Relaxed structures from a DFT study of an adlayer of NO on Al-terminated Al3Ti(110)

They can include metastable forms and reference structures, such as a clean host or a free molecule. Learned potentials proposed many of the starting structures, and made any amorphous part.

A slab (Al66N10O10Ti18), relaxed in rev-vdW-DF2 with the first 48 atoms held:
104
Lattice="10.842 0 0 -2.7105 12.9145 0 0 0 25" pbc="T T F"
Al 1.355 2.152 6
Al 4.066 2.152 6
Al 6.776 2.152 6
Al 9.487 2.152 6
Al -1.355 6.457 6
Al 1.355 6.457 6
Al 4.066 6.457 6
Al 6.776 6.457 6
Al -1.355 10.762 6
Al 1.355 10.762 6
Al 4.066 10.762 6
Al 6.776 10.762 6
Al 0 0 7.355
Ti 2.711 0 7.355
Al 5.421 0 7.355
Ti 8.132 0 7.355
Ti 0 4.305 7.355
Al 2.71 4.305 7.355
Ti 5.421 4.305 7.355
Al 8.132 4.305 7.355
Al 0 8.61 7.355
Ti 2.711 8.61 7.355
Al 5.421 8.61 7.355
Ti 8.131 8.61 7.355
Al 1.355 2.152 8.71
Al 4.066 2.152 8.71
Al 6.776 2.152 8.71
Al 9.487 2.152 8.71
Al -1.355 6.457 8.71
Al 1.355 6.457 8.71
Al 4.066 6.457 8.71
Al 6.776 6.457 8.71
Al -1.355 10.762 8.71
Al 1.355 10.762 8.71
Al 4.066 10.762 8.71
Al 6.776 10.762 8.71
Ti 0 0 10.066
Al 2.711 0 10.066
Ti 5.421 0 10.066
Al 8.132 0 10.066
Al 0 4.305 10.066
Ti 2.71 4.305 10.066
Al 5.421 4.305 10.066
Ti 8.132 4.305 10.066
Ti 0 8.61 10.066
Al 2.711 8.61 10.066
Ti 5.421 8.61 10.066
Al 8.131 8.61 10.066
Al 9.529 2.124 11.216
Al 4.125 2.099 11.285
Al 1.457 6.427 11.333
Al 4.102 6.607 11.278
Al 4.061 10.767 11.307
Al 6.855 6.38 11.383
Al 6.815 10.74 11.414
Al -1.361 10.759 11.407
Al 1.393 10.767 11.422
Al 1.458 2.241 11.537
Al -1.28 6.629 11.479
Al 6.797 2.173 11.579
Al 8.777 4.332 12.564
N 5.439 6.065 12.715
Ti 2.553 8.579 12.707
Ti 8.09 8.619 12.703
Al -0.029 0.265 12.825
Ti 3.938 4.49 12.761
Ti 2.786 0.066 12.945
Ti 5.493 12.844 12.864
N 6.861 1.317 13.322
N 1.402 1.385 13.33
Al 5.128 7.917 13.3
Al 5.398 0.127 13.408
Al 1.176 4.688 13.409
N -0.478 3.801 13.501
Al 3.992 10.477 13.873
N 9.426 0.909 14.038
Al 6.424 5.023 14.006
N 3.937 1.047 14.216
N 6.739 8.491 14.203
Al -1.413 10.377 14.198
Al 1.429 10.427 14.161
Al -0.487 7.646 14.25
O -0.006 11.418 14.339
N 4.974 3.95 14.377
N 1.33 8.555 14.399
Al 6.863 10.367 14.434
O 5.434 11.346 14.376
O 2.748 11.581 14.581
Al -0.409 2.326 14.709
N 0.463 5.962 14.663
Al 7.831 1.849 14.915
Al 2.334 1.877 15.012
Ti 9.615 4.977 15.002
Al 2.053 6.901 14.958
Al 7.349 7.052 15.245
Al 4.977 2.274 15.263
O 8.218 10.922 15.309
O 8.959 3.178 15.526
Al 3.475 4.484 15.451
O 9.082 6.896 15.499
O 0.859 2.166 15.848
O 6.468 1.806 15.973
O 3.146 6.075 16.017
O 3.457 2.831 16.13
